Relaxed point defects in Zn2SiO4 (Pbca)

Each is one defect in a periodic cell, named by the atoms that it adds and removes. Nearby atoms may have rearranged, and its site needn't be the most stable one. Unless it was free, the lattice is the bulk crystal's, which may come from another functional.

V in place of one Si atom (O64Si15VZn32, charge +1), loosely relaxed in r2SCAN:
112
Lattice="-6.1083 0 -9.6763 -6.1083 0 9.6763 -6.1083 10.9044 0" pbc="T T T"
Si -11.382 9.549 -8.508
Zn -9.52 7.188 -7.881
O -11.191 8.188 -7.598
O -9.753 5.305 -7.458
O -11.622 10.761 -7.434
O -7.132 2.736 -6.898
Zn -8.818 1.732 -6.619
Si -6.949 4.099 -6
Zn -10.112 4.743 -5.636
Zn -11.279 10.205 -5.603
O -8.25 4.385 -5.065
O -5.65 4.026 -5.002
O -9.622 9.418 -5.015
O -13.136 9.82 -5.043
O -8.697 1.497 -4.65
O -12.676 6.956 -4.669
O -5.199 1.092 -4.617
O -10.094 6.536 -4.646
Zn -7.051 0.691 -4.054
Zn -8.284 6.133 -4.072
Si -10.004 1.384 -3.682
Si -3.884 1.357 -3.692
Si -11.378 6.83 -3.691
Zn -5.79 3.624 -3.068
Zn -11.877 3.726 -3.042
Zn -9.491 9.174 -3.046
O -10.2 2.738 -2.765
O -4.077 2.72 -2.777
O -11.169 8.172 -2.76
O -3.638 0.149 -2.617
O -9.757 0.184 -2.596
O -5.513 5.539 -2.567
O -11.636 5.614 -2.624
O -6.713 0.136 -2.221
O -8.533 5.591 -2.237
O -7.156 2.7 -2.073
O -14.229 8.17 -2.083
O -8.099 8.155 -2.104
Zn -8.829 3.713 -1.792
Zn -12.535 9.167 -1.785
Zn -6.494 9.245 -1.742
Si -14.44 6.821 -1.161
Si -8.31 6.811 -1.166
Si -6.955 1.347 -1.146
Zn -10.11 0.712 -0.757
Zn -3.991 0.7 -0.786
Zn -11.28 6.157 -0.788
Zn -5.17 6.134 -0.689
O -8.253 1.077 -0.202
O -2.146 1.101 -0.21
O -11.759 1.507 -0.16
O -5.645 1.481 -0.184
O -13.141 6.521 -0.229
O -7.015 6.521 -0.22
O -9.615 6.935 -0.199
O -15.74 6.955 -0.186
O -8.706 3.961 0.172
O -2.6 3.966 0.173
O -11.301 4.378 0.205
O -5.2 4.351 0.23
O -12.679 9.409 0.179
O -6.589 9.429 0.208
O -16.196 9.83 0.221
O -10.071 9.826 0.208
Zn -13.155 4.731 0.752
Zn -7.058 4.725 0.79
Zn -14.334 10.197 0.777
Zn -8.233 10.24 0.8
Si -10.004 4.098 1.146
Si -11.371 9.545 1.145
Si -3.89 4.078 1.162
Zn -11.868 1.736 1.812
Zn -5.753 1.719 1.786
Zn -9.486 7.193 1.771
O -4.081 2.733 2.091
O -10.196 2.765 2.107
O -11.171 8.185 2.061
O -9.754 5.315 2.215
O -11.619 10.748 2.225
O -12.805 5.295 2.589
O -6.702 5.298 2.613
O -14.671 10.749 2.609
O -8.589 10.75 2.637
O -7.131 2.727 2.74
O -14.253 8.19 2.751
O -8.133 8.184 2.765
Zn -12.594 7.179 2.89
Zn -8.809 1.719 3.022
Zn -6.452 7.183 3.035
Si -6.931 4.069 3.668
Si -14.43 9.542 3.685
Si -8.328 9.53 3.696
Zn -10.063 4.629 4
Zn -11.269 10.221 4.058
O -8.237 4.338 4.616
O -13.124 9.81 4.623
O -5.644 3.96 4.66
O -9.632 9.391 4.679
O -12.745 6.957 4.944
O -8.698 1.481 5.001
O -10 6.501 5.006
O -5.193 1.084 5.055
Zn -7.047 0.699 5.608
Zn -8.127 6.062 5.633
V -11.368 6.833 5.984
Zn -9.421 9.247 6.648
O -11.175 8.275 6.958
O -8.617 5.611 7.441
O -6.703 0.191 7.453
O -7.141 2.749 7.613
Zn -8.833 3.715 7.888
Si -6.95 1.396 8.535

V in place of one Si atom (O64Si15VZn32, charge -1), loosely relaxed in r2SCAN:
112
Lattice="-6.1083 0 -9.6763 -6.1083 0 9.6763 -6.1083 10.9044 0" pbc="T T T"
Si -11.385 9.545 -8.503
Zn -9.503 7.183 -7.883
O -11.183 8.184 -7.595
O -9.749 5.299 -7.45
O -11.618 10.756 -7.428
O -7.149 2.727 -6.905
Zn -8.833 1.725 -6.62
Si -6.945 4.089 -6.001
Zn -10.09 4.749 -5.62
Zn -11.278 10.19 -5.6
O -8.237 4.384 -5.055
O -5.649 3.97 -5.016
O -9.614 9.408 -5.028
O -13.139 9.819 -5.038
O -8.704 1.5 -4.652
O -12.656 6.943 -4.671
O -5.198 1.078 -4.629
O -10.066 6.537 -4.642
Zn -7.053 0.701 -4.064
Zn -8.224 6.166 -4.082
Si -10.007 1.374 -3.681
Si -3.892 1.359 -3.697
Si -11.357 6.826 -3.695
Zn -5.788 3.674 -3.058
Zn -9.472 9.177 -3.056
Zn -11.891 3.728 -3.047
O -10.209 2.731 -2.768
O -4.089 2.71 -2.774
O -11.16 8.177 -2.775
O -3.644 0.148 -2.625
O -9.748 0.175 -2.601
O -11.598 5.608 -2.627
O -5.431 5.509 -2.539
O -6.705 0.15 -2.233
O -8.514 5.604 -2.245
O -7.162 2.705 -2.087
O -14.216 8.186 -2.071
O -8.114 8.17 -2.081
Zn -8.832 3.73 -1.816
Zn -12.527 9.181 -1.807
Zn -6.472 9.226 -1.724
Si -6.959 1.358 -1.158
Si -14.415 6.83 -1.159
Si -8.301 6.816 -1.162
Zn -10.115 0.708 -0.765
Zn -3.989 0.718 -0.799
Zn -11.268 6.159 -0.79
Zn -5.157 6.16 -0.73
O -8.252 1.068 -0.214
O -2.15 1.108 -0.199
O -11.765 1.506 -0.164
O -5.649 1.49 -0.195
O -13.116 6.53 -0.221
O -7.016 6.53 -0.202
O -9.607 6.928 -0.195
O -15.707 6.95 -0.174
O -8.697 3.941 0.153
O -2.602 3.969 0.17
O -11.295 4.367 0.188
O -5.2 4.362 0.237
O -12.672 9.417 0.164
O -6.601 9.433 0.23
O -16.204 9.834 0.222
O -10.074 9.84 0.185
Zn -13.15 4.733 0.75
Zn -7.054 4.738 0.779
Zn -14.335 10.185 0.77
Zn -8.247 10.236 0.801
Si -9.997 4.075 1.125
Si -11.364 9.54 1.13
Si -3.892 4.081 1.161
Zn -11.881 1.727 1.812
Zn -5.756 1.713 1.773
Zn -9.478 7.163 1.788
O -11.155 8.178 2.03
O -10.197 2.737 2.073
O -4.083 2.726 2.079
O -9.733 5.28 2.196
O -11.609 10.74 2.216
O -12.8 5.284 2.586
O -6.704 5.286 2.616
O -8.59 10.742 2.642
O -14.673 10.757 2.6
O -7.125 2.713 2.742
O -14.235 8.209 2.717
O -8.128 8.176 2.775
Zn -12.563 7.183 2.927
Zn -8.815 1.724 3.026
Zn -6.445 7.172 3.033
Si -6.92 4.054 3.672
Si -14.424 9.543 3.669
Si -8.331 9.521 3.703
Zn -10.061 4.638 4.008
Zn -11.276 10.2 4.056
O -8.215 4.303 4.628
O -13.132 9.839 4.614
O -5.623 3.944 4.652
O -9.634 9.391 4.681
O -9.957 6.446 4.917
O -12.757 7.02 4.901
O -8.703 1.482 5.001
O -5.192 1.071 5.054
Zn -7.049 0.699 5.618
Zn -8.151 6.077 5.598
V -11.335 6.835 5.953
Zn -9.479 9.201 6.661
O -11.182 8.287 7.022
O -8.546 5.621 7.437
O -6.721 0.189 7.465
O -7.155 2.755 7.619
Zn -8.855 3.745 7.875
Si -6.961 1.401 8.537

V in place of one Si atom (O64Si15VZn32, atomic moments summing to 0.9 μB), loosely relaxed in r2SCAN:
112
Lattice="-6.1083 0 -9.6763 -6.1083 0 9.6763 -6.1083 10.9044 0" pbc="T T T"
Si -11.388 9.55 -8.499
Zn -9.516 7.188 -7.891
O -11.192 8.188 -7.592
O -9.751 5.307 -7.449
O -11.621 10.763 -7.425
O -7.141 2.729 -6.912
Zn -8.825 1.736 -6.618
Si -6.945 4.09 -6.003
Zn -10.094 4.749 -5.62
Zn -11.279 10.198 -5.598
O -8.243 4.37 -5.062
O -5.646 3.981 -5.022
O -9.619 9.409 -5.025
O -13.136 9.819 -5.043
O -8.699 1.497 -4.652
O -12.661 6.944 -4.671
O -5.2 1.079 -4.618
O -10.079 6.529 -4.633
Zn -7.053 0.694 -4.053
Zn -8.24 6.148 -4.071
Si -10.001 1.381 -3.677
Si -3.89 1.353 -3.689
Si -11.369 6.82 -3.689
Zn -5.786 3.671 -3.057
Zn -9.487 9.164 -3.054
Zn -11.884 3.728 -3.044
O -10.201 2.74 -2.767
O -4.085 2.704 -2.765
O -11.171 8.17 -2.766
O -3.642 0.139 -2.621
O -9.739 0.188 -2.592
O -5.466 5.501 -2.55
O -11.623 5.609 -2.617
O -6.703 0.135 -2.224
O -8.551 5.608 -2.234
O -7.162 2.691 -2.088
O -14.231 8.175 -2.069
O -8.126 8.177 -2.068
Zn -8.821 3.728 -1.809
Zn -12.544 9.162 -1.795
Zn -6.485 9.232 -1.726
Si -6.957 1.347 -1.154
Si -14.429 6.819 -1.158
Si -8.319 6.819 -1.155
Zn -10.112 0.707 -0.759
Zn -3.994 0.702 -0.794
Zn -5.17 6.147 -0.758
Zn -11.279 6.156 -0.782
O -8.25 1.068 -0.207
O -2.154 1.106 -0.204
O -11.764 1.502 -0.162
O -5.648 1.482 -0.189
O -13.129 6.53 -0.217
O -7.023 6.532 -0.21
O -15.729 6.938 -0.181
O -9.623 6.932 -0.181
O -8.696 3.95 0.161
O -2.604 3.969 0.173
O -11.299 4.367 0.199
O -5.202 4.363 0.238
O -12.679 9.416 0.174
O -6.599 9.442 0.227
O -16.202 9.832 0.23
O -10.078 9.832 0.208
Zn -13.155 4.734 0.751
Zn -7.053 4.745 0.779
Zn -14.337 10.19 0.782
Zn -8.247 10.24 0.805
Si -9.997 4.084 1.134
Si -11.375 9.54 1.146
Si -3.894 4.088 1.163
Zn -11.87 1.734 1.811
Zn -5.749 1.716 1.779
Zn -9.497 7.178 1.797
O -10.192 2.747 2.084
O -4.081 2.736 2.087
O -11.181 8.179 2.056
O -9.739 5.294 2.201
O -11.616 10.744 2.228
O -12.809 5.288 2.584
O -6.702 5.291 2.615
O -14.683 10.768 2.606
O -8.592 10.752 2.642
O -7.119 2.719 2.738
O -14.252 8.22 2.707
O -8.133 8.188 2.764
Zn -12.593 7.181 2.946
Zn -8.809 1.736 3.032
Zn -6.454 7.176 3.036
Si -6.924 4.061 3.672
Si -14.432 9.55 3.669
Si -8.332 9.529 3.702
Zn -10.068 4.669 4.015
Zn -11.272 10.207 4.067
O -8.223 4.306 4.619
O -13.133 9.837 4.607
O -5.629 3.951 4.656
O -9.632 9.396 4.684
O -9.94 6.457 4.934
O -12.799 7.015 4.906
O -8.702 1.477 5.006
O -5.191 1.078 5.063
Zn -7.048 0.696 5.616
Zn -8.152 6.08 5.607
V -11.348 6.852 5.946
Zn -9.489 9.211 6.674
O -11.195 8.319 7.021
O -8.559 5.608 7.442
O -6.721 0.192 7.461
O -7.147 2.757 7.622
Zn -8.85 3.734 7.879
Si -6.96 1.4 8.537

Ru in place of one Si atom (O64RuSi15Zn32, charge -2), loosely relaxed in r2SCAN:
112
Lattice="-6.1083 0 -9.6763 -6.1083 0 9.6763 -6.1083 10.9044 0" pbc="T T T"
Si -11.393 9.555 -8.519
Zn -9.488 7.172 -7.883
O -11.175 8.19 -7.624
O -9.704 5.287 -7.42
O -11.635 10.753 -7.429
O -7.151 2.764 -6.944
Zn -8.846 1.791 -6.639
Si -6.861 4.097 -6
Zn -11.315 10.211 -5.598
Zn -9.912 4.873 -5.523
O -5.537 3.85 -5.085
O -8.084 4.413 -4.97
O -9.659 9.423 -5.023
O -13.16 9.857 -5.038
O -8.742 1.505 -4.669
O -12.511 6.968 -4.742
O -5.236 1.074 -4.609
O -9.888 6.549 -4.482
Zn -7.096 0.718 -4.039
Zn -7.761 6.137 -3.761
Si -10.04 1.319 -3.695
Si -3.929 1.371 -3.692
Si -11.273 6.803 -3.685
Zn -11.861 3.694 -3.103
Zn -5.755 3.771 -3.053
Zn -9.521 9.165 -3.047
O -4.099 2.722 -2.763
O -9.813 0.073 -2.659
O -10.214 2.658 -2.734
O -11.665 5.579 -2.659
O -11.181 8.147 -2.729
O -3.668 0.158 -2.625
O -5.959 5.563 -2.51
O -6.682 0.128 -2.233
O -7.178 2.668 -2.157
O -8.734 5.653 -2.092
O -14.267 8.225 -2.03
O -8.268 8.215 -1.918
Zn -8.815 3.733 -1.84
Zn -12.575 9.148 -1.807
Zn -6.544 9.17 -1.784
Si -6.972 1.353 -1.19
Si -14.511 6.834 -1.204
Si -8.462 6.854 -0.999
Zn -10.138 0.66 -0.831
Zn -4.02 0.723 -0.791
Zn -11.281 6.102 -0.807
Zn -5.316 6.406 -0.845
O -13.176 6.405 -0.376
O -8.275 1.044 -0.267
O -2.179 1.11 -0.221
O -11.792 1.472 -0.214
O -5.681 1.515 -0.205
O -7.161 6.589 -0.056
O -15.724 6.878 -0.131
O -9.756 6.938 -0.014
O -8.664 3.865 0.134
O -2.612 4.009 0.12
O -11.294 4.308 0.196
O -5.207 4.466 0.225
O -12.688 9.387 0.176
O -6.599 9.476 0.21
O -16.197 9.847 0.234
O -10.105 9.864 0.206
Zn -13.152 4.74 0.771
Zn -7.062 4.769 0.758
Zn -14.337 10.193 0.753
Zn -8.265 10.198 0.791
Si -9.975 3.973 1.097
Si -3.903 4.137 1.124
Si -11.387 9.533 1.151
Zn -11.924 1.707 1.766
Zn -5.75 1.739 1.765
O -10.179 2.583 1.962
O -4.078 2.74 1.996
Zn -9.583 7.063 2.143
O -11.2 8.215 2.101
O -9.669 5.107 2.205
O -11.65 10.763 2.206
O -12.764 5.309 2.593
O -6.7 5.288 2.616
O -14.698 10.734 2.59
O -8.562 10.823 2.609
O -8.099 8.282 2.71
O -7.096 2.702 2.795
O -14.246 8.181 2.764
Zn -8.803 1.714 3.017
Zn -6.471 7.193 2.957
Zn -12.528 7.196 3.142
Si -6.838 4.066 3.692
Si -14.464 9.53 3.675
Si -8.339 9.595 3.676
Zn -11.338 10.158 4.042
Zn -9.967 4.654 4.095
O -9.68 6.62 4.31
O -5.486 3.968 4.605
O -9.649 9.497 4.635
O -13.185 9.871 4.617
O -8.083 4.302 4.718
O -5.238 1.083 5.04
O -8.747 1.496 4.992
O -12.495 7.143 5.02
Zn -8.106 6.243 5.441
Zn -7.086 0.722 5.598
Ru -10.792 6.659 5.982
Zn -9.722 8.994 6.628
O -8.813 5.742 7.271
O -6.785 0.163 7.433
O -11.21 8.023 7.543
O -7.171 2.75 7.577
Zn -8.842 3.817 7.811
Si -6.998 1.384 8.502

Ru in place of one Si atom (O64RuSi15Zn32), loosely relaxed in r2SCAN:
112
Lattice="-6.1083 0 -9.6763 -6.1083 0 9.6763 -6.1083 10.9044 0" pbc="T T T"
Si -11.414 9.552 -8.523
Zn -9.545 7.208 -7.849
O -11.229 8.198 -7.599
O -11.653 10.773 -7.455
O -9.693 5.319 -7.435
O -7.017 2.762 -6.772
Zn -8.758 1.778 -6.602
Si -6.908 4.184 -5.953
Zn -10.069 4.743 -5.632
Zn -11.305 10.233 -5.626
O -13.146 9.827 -5.056
O -8.221 4.405 -5.024
O -9.652 9.439 -5.029
O -5.612 4.326 -4.913
O -10.105 6.538 -4.66
O -12.68 6.948 -4.684
O -5.213 1.132 -4.613
O -8.697 1.484 -4.64
Zn -7.063 0.669 -4.03
Zn -8.304 6.191 -4.034
Si -9.999 1.322 -3.671
Si -3.879 1.344 -3.696
Si -11.39 6.807 -3.707
Zn -11.858 3.679 -3.061
Zn -9.514 9.149 -3.062
Zn -5.77 3.546 -2.969
O -4.046 2.684 -2.753
O -11.187 8.137 -2.759
O -10.198 2.662 -2.722
O -11.635 5.574 -2.654
O -9.767 0.079 -2.63
O -3.649 0.124 -2.635
O -5.566 5.352 -2.369
O -6.68 0.097 -2.217
O -8.581 5.596 -2.208
O -7.206 2.613 -2.112
O -14.248 8.13 -2.104
O -8.163 8.167 -2.07
Zn -8.824 3.701 -1.803
Zn -12.583 9.123 -1.805
Zn -6.453 9.142 -1.822
Si -14.427 6.8 -1.151
Si -6.968 1.297 -1.145
Si -8.344 6.824 -1.14
Zn -10.12 0.653 -0.804
Zn -4 0.672 -0.801
Zn -11.266 6.138 -0.83
Zn -5.179 6.414 -0.785
O -8.267 1.025 -0.214
O -2.153 1.08 -0.226
O -11.754 1.481 -0.163
O -5.65 1.488 -0.201
O -13.098 6.523 -0.249
O -7.051 6.564 -0.186
O -9.653 6.94 -0.181
O -15.678 6.942 -0.124
O -8.65 3.935 0.162
O -2.538 3.958 0.201
O -11.268 4.358 0.192
O -5.143 4.418 0.233
O -12.694 9.409 0.168
O -6.602 9.435 0.176
O -16.215 9.806 0.219
O -10.086 9.821 0.217
Zn -6.988 4.76 0.744
Zn -13.112 4.772 0.767
Zn -14.362 10.154 0.789
Zn -8.242 10.218 0.802
Si -9.956 4.1 1.12
Si -11.397 9.548 1.143
Si -3.853 4.119 1.158
Zn -11.831 1.76 1.806
Zn -5.702 1.75 1.769
Zn -9.523 7.218 1.785
O -10.167 2.794 2.12
O -4.031 2.757 2.088
O -11.205 8.202 2.078
O -9.696 5.325 2.164
O -11.641 10.769 2.204
O -12.797 5.344 2.598
O -6.674 5.295 2.609
O -14.746 10.794 2.589
O -8.588 10.789 2.634
O -7.085 2.727 2.738
O -8.15 8.227 2.734
O -14.276 8.276 2.691
Zn -8.765 1.755 3.024
Zn -12.636 7.241 2.982
Zn -6.498 7.189 3.023
Si -6.875 4.067 3.668
Si -14.465 9.597 3.665
Si -8.35 9.557 3.692
Zn -9.944 4.67 3.959
Zn -11.292 10.224 4.039
O -5.582 3.937 4.647
O -8.159 4.302 4.643
O -13.159 9.907 4.576
O -9.658 9.411 4.658
O -9.858 6.49 4.877
O -8.698 1.479 4.999
O -12.951 7.205 4.953
O -5.191 1.083 5.058
Zn -7.039 0.719 5.635
Zn -8.133 6.085 5.669
Ru -11.457 6.433 5.83
Zn -9.631 9.045 6.628
O -11.179 7.983 7.157
O -6.694 0.134 7.459
O -8.595 5.573 7.47
O -7.129 2.694 7.589
Zn -8.808 3.693 7.921
Si -6.944 1.347 8.53

Ru in place of one Si atom (O64RuSi15Zn32, charge +2, atomic moments summing to 1.8 μB), loosely relaxed in r2SCAN:
112
Lattice="-6.1083 0 -9.6763 -6.1083 0 9.6763 -6.1083 10.9044 0" pbc="T T T"
Si -11.383 9.555 -8.523
Zn -9.556 7.201 -7.852
O -11.214 8.197 -7.601
O -9.731 5.313 -7.451
O -11.613 10.774 -7.451
O -7.033 2.761 -6.746
Zn -8.778 1.765 -6.584
Si -6.951 4.194 -5.956
Zn -10.133 4.738 -5.648
Zn -11.277 10.228 -5.618
O -8.264 4.438 -5.041
O -9.627 9.434 -5.01
O -13.122 9.834 -5.047
O -5.653 4.37 -4.892
O -10.159 6.551 -4.677
O -12.728 6.971 -4.663
O -5.191 1.149 -4.631
O -8.687 1.499 -4.625
Zn -7.04 0.687 -4.048
Zn -8.401 6.17 -4.039
Si -10.003 1.35 -3.675
Si -3.86 1.363 -3.711
Si -11.425 6.839 -3.695
Zn -5.777 3.549 -3.009
Zn -11.857 3.707 -3.032
Zn -9.517 9.182 -3.034
O -4.04 2.741 -2.812
O -11.188 8.17 -2.76
O -10.205 2.692 -2.736
O -9.772 0.124 -2.609
O -3.63 0.163 -2.628
O -11.669 5.613 -2.633
O -5.543 5.476 -2.428
O -6.694 0.135 -2.22
O -8.539 5.569 -2.224
O -7.167 2.683 -2.059
O -8.109 8.126 -2.13
O -14.252 8.159 -2.076
Zn -8.84 3.687 -1.784
Zn -12.563 9.163 -1.797
Zn -6.499 9.207 -1.783
Si -8.332 6.802 -1.161
Si -6.947 1.33 -1.132
Si -14.461 6.816 -1.149
Zn -10.1 0.685 -0.775
Zn -3.969 0.709 -0.794
Zn -11.303 6.168 -0.801
Zn -5.203 6.204 -0.579
O -8.247 1.059 -0.195
O -2.126 1.104 -0.208
O -5.627 1.488 -0.187
O -13.158 6.514 -0.213
O -7.056 6.517 -0.186
O -9.644 6.942 -0.213
O -15.747 6.963 -0.161
O -11.733 1.51 -0.136
O -8.709 3.93 0.18
O -2.598 3.952 0.182
O -11.301 4.372 0.201
O -12.668 9.405 0.172
O -6.578 9.428 0.176
O -16.188 9.813 0.214
O -10.049 9.842 0.193
O -5.199 4.365 0.254
Zn -13.149 4.696 0.732
Zn -7.062 4.69 0.809
Zn -14.332 10.176 0.773
Zn -8.212 10.25 0.807
Si -10.002 4.129 1.141
Si -11.352 9.568 1.123
Si -3.883 4.085 1.174
Zn -5.717 1.724 1.787
Zn -11.845 1.755 1.839
Zn -9.456 7.224 1.752
O -11.149 8.204 2.036
O -4.054 2.747 2.118
O -10.195 2.853 2.215
O -9.749 5.358 2.191
O -11.609 10.756 2.212
O -12.819 5.317 2.565
O -6.695 5.303 2.625
O -14.663 10.744 2.604
O -8.566 10.79 2.639
O -7.116 2.739 2.713
Zn -12.638 7.204 2.652
O -8.118 8.226 2.734
O -14.274 8.197 2.753
Zn -8.761 1.701 3.004
Zn -6.47 7.195 3.041
Si -6.915 4.063 3.666
Si -14.429 9.55 3.696
Si -8.314 9.557 3.686
Zn -10.017 4.436 3.884
Zn -11.267 10.217 4.042
O -8.236 4.309 4.609
O -13.117 9.806 4.629
O -5.644 3.946 4.67
O -9.625 9.388 4.655
O -9.937 6.524 4.913
O -12.875 7.031 4.904
O -5.184 1.075 5.046
O -8.671 1.475 4.988
Zn -7.026 0.692 5.624
Zn -8.098 5.987 5.666
Ru -11.428 6.59 5.858
Zn -9.456 9.181 6.608
O -11.193 8.123 6.898
O -6.667 0.174 7.467
O -8.656 5.603 7.453
O -7.12 2.735 7.623
Zn -8.809 3.693 7.909
Si -6.921 1.384 8.55

Ru in place of one Si atom (O64RuSi15Zn32, charge +4), loosely relaxed in r2SCAN:
112
Lattice="-6.1083 0 -9.6763 -6.1083 0 9.6763 -6.1083 10.9044 0" pbc="T T T"
Si -11.38 9.56 -8.495
Zn -9.614 7.168 -7.784
O -11.237 8.197 -7.579
O -9.755 5.286 -7.447
O -11.593 10.774 -7.418
O -7.055 2.781 -6.781
Zn -8.784 1.765 -6.572
Si -6.967 4.228 -6.004
Zn -10.172 4.702 -5.652
Zn -11.252 10.193 -5.593
O -8.275 4.464 -5.073
O -9.588 9.396 -5.022
O -13.109 9.825 -5.027
O -5.674 4.376 -4.929
O -10.207 6.537 -4.691
O -5.176 1.148 -4.645
O -8.682 1.505 -4.615
O -12.766 6.989 -4.64
Zn -7.022 0.701 -4.059
Zn -8.468 6.135 -4.05
Si -10.006 1.365 -3.672
Si -3.845 1.37 -3.723
Si -11.449 6.86 -3.687
Zn -5.799 3.532 -3.11
Zn -11.864 3.728 -3.016
Zn -9.51 9.197 -3.043
Zn -15.429 9.266 -3.035
O -4.041 2.769 -2.854
O -11.177 8.19 -2.764
O -10.21 2.713 -2.746
O -9.778 0.153 -2.586
O -3.621 0.18 -2.629
O -11.702 5.641 -2.613
O -5.515 5.55 -2.496
O -6.702 0.156 -2.222
O -8.512 5.569 -2.233
O -7.143 2.716 -2.06
O -8.091 8.132 -2.133
O -14.229 8.182 -2.009
Zn -8.84 3.683 -1.782
Zn -12.516 9.2 -1.788
Zn -6.571 9.277 -1.716
Si -8.322 6.804 -1.168
Si -6.94 1.355 -1.133
Si -14.446 6.835 -1.092
Zn -10.108 0.713 -0.75
Zn -3.965 0.735 -0.798
Zn -11.284 6.14 -0.792
Zn -5.191 6.186 -0.54
O -8.246 1.08 -0.2
O -2.124 1.11 -0.198
O -5.626 1.49 -0.179
O -7.03 6.505 -0.214
O -9.625 6.935 -0.213
O -11.74 1.521 -0.112
O -13.154 6.539 -0.099
O -15.755 6.969 -0.133
O -8.702 3.928 0.175
O -2.616 3.931 0.173
O -11.284 4.358 0.191
O -5.205 4.36 0.246
O -12.657 9.411 0.181
O -6.591 9.445 0.217
O -16.194 9.826 0.228
O -10.033 9.869 0.17
Zn -13.126 4.513 0.728
Zn -7.063 4.666 0.826
Zn -14.33 10.192 0.751
Zn -8.227 10.27 0.839
Si -9.987 4.12 1.143
Si -11.323 9.586 1.114
Si -3.893 4.062 1.177
Zn -5.73 1.713 1.801
Zn -9.469 7.206 1.776
Zn -11.842 1.742 1.873
Zn -12.757 7.166 1.963
O -11.146 8.198 1.982
O -4.065 2.731 2.124
O -10.183 2.842 2.225
O -9.745 5.339 2.205
O -11.566 10.754 2.223
O -12.829 5.324 2.507
O -6.7 5.293 2.633
O -14.589 10.697 2.608
O -7.135 2.736 2.71
O -14.257 8.125 2.738
O -8.127 8.214 2.747
O -8.57 10.779 2.676
Zn -8.751 1.649 2.987
Zn -6.49 7.177 3.058
Si -6.943 4.054 3.671
Si -14.389 9.474 3.679
Si -8.298 9.535 3.707
Zn -10.048 4.322 3.86
Zn -11.236 10.189 4.038
O -8.275 4.319 4.608
O -13.081 9.734 4.64
O -5.682 3.935 4.69
O -9.603 9.356 4.7
O -5.178 1.048 5.045
O -8.652 1.459 4.976
O -9.982 6.572 4.978
O -12.886 7.052 5.005
Zn -7.019 0.663 5.602
Zn -8.077 5.935 5.7
Ru -11.439 6.744 5.888
O -11.211 8.209 6.892
O -6.67 0.208 7.467
O -8.623 5.625 7.501
O -7.119 2.773 7.659
Zn -8.831 3.697 7.9
Si -6.919 1.414 8.563

Ru in place of one Si atom (O64RuSi15Zn32, charge -4), loosely relaxed in r2SCAN:
112
Lattice="-6.1083 0 -9.6763 -6.1083 0 9.6763 -6.1083 10.9044 0" pbc="T T T"
Si -11.417 9.515 -8.488
Zn -9.519 7.162 -7.823
O -11.222 8.168 -7.555
O -9.723 5.277 -7.383
O -11.626 10.738 -7.422
O -7.117 2.685 -6.902
Zn -8.829 1.744 -6.644
Si -6.886 4.042 -5.962
Zn -11.259 10.18 -5.606
Zn -9.99 4.758 -5.532
O -5.541 3.841 -5.081
O -13.116 9.84 -5.077
O -8.162 4.289 -4.964
O -9.607 9.396 -5.024
O -8.714 1.477 -4.673
O -5.177 1.055 -4.629
O -12.684 6.876 -4.59
O -10.048 6.477 -4.536
Zn -7.052 0.72 -4.096
Zn -8.069 6.103 -3.871
Si -10.002 1.275 -3.685
Si -3.891 1.343 -3.678
Si -11.373 6.757 -3.643
Zn -5.711 3.779 -3.08
Zn -9.483 9.108 -3.054
Zn -11.86 3.707 -3.046
O -11.183 8.142 -2.752
O -9.761 0.011 -2.68
O -10.193 2.62 -2.724
O -4.076 2.653 -2.696
O -3.647 0.106 -2.64
O -5.634 5.57 -2.629
O -11.561 5.561 -2.536
O -6.647 0.169 -2.281
O -7.149 2.69 -2.174
O -8.667 5.617 -2.09
O -8.235 8.216 -1.888
Zn -8.807 3.695 -1.805
O -14.181 8.195 -1.845
Zn -6.481 9.138 -1.808
Zn -12.547 9.191 -1.834
Si -6.97 1.367 -1.213
Zn -5.155 6.403 -0.977
Si -14.332 6.792 -1.018
Si -8.363 6.826 -1.013
Zn -10.138 0.57 -0.868
Zn -4.015 0.802 -0.845
Zn -11.224 6.118 -0.698
O -8.29 1.052 -0.318
O -2.16 1.103 -0.244
O -11.764 1.425 -0.211
O -5.688 1.55 -0.218
O -13.026 6.538 -0.066
O -7.026 6.556 -0.139
O -15.647 6.818 -0.061
O -9.634 6.914 0.001
O -12.704 9.618 0.095
O -10.11 9.941 0.11
O -8.601 3.87 0.158
O -2.549 3.937 0.212
O -5.152 4.419 0.229
O -6.605 9.446 0.218
O -11.227 4.305 0.262
O -16.216 9.802 0.269
Zn -8.283 10.178 0.725
Zn -13.102 4.724 0.817
Zn -6.989 4.805 0.784
Zn -14.379 10.208 0.781
Si -11.401 9.649 1.061
Si -9.895 3.976 1.156
Si -3.868 4.123 1.158
Zn -11.876 1.698 1.768
Zn -5.769 1.81 1.755
O -11.284 8.287 1.874
O -10.139 2.563 1.963
O -4.066 2.74 2.055
Zn -9.688 7.097 2.082
O -11.589 10.847 2.171
O -9.537 5.086 2.257
O -12.867 5.254 2.641
O -14.719 10.787 2.61
O -8.49 10.799 2.551
O -6.637 5.289 2.654
O -8.125 8.226 2.737
O -14.243 8.26 2.655
O -7.101 2.739 2.806
Zn -8.792 1.768 3.084
Zn -6.512 7.168 3.131
Zn -12.555 7.19 3.153
Si -14.432 9.546 3.649
Si -8.306 9.583 3.639
Si -6.908 4.099 3.746
O -10.711 6.847 3.773
Zn -11.304 10.147 3.982
Zn -10.014 4.976 4.231
O -13.144 9.938 4.549
O -9.609 9.586 4.588
O -5.56 3.938 4.673
O -8.166 4.315 4.72
O -5.196 1.073 5.041
O -8.7 1.492 5.033
O -12.984 7.258 5.069
Zn -7.028 0.728 5.604
Zn -8.499 6.417 5.735
Ru -10.967 6.917 5.673
Zn -9.56 8.821 6.563
O -6.759 0.125 7.433
O -11.127 8.068 7.525
O -7.133 2.698 7.58
O -8.318 5.571 7.588
Zn -8.813 3.761 7.869
Si -6.963 1.345 8.5
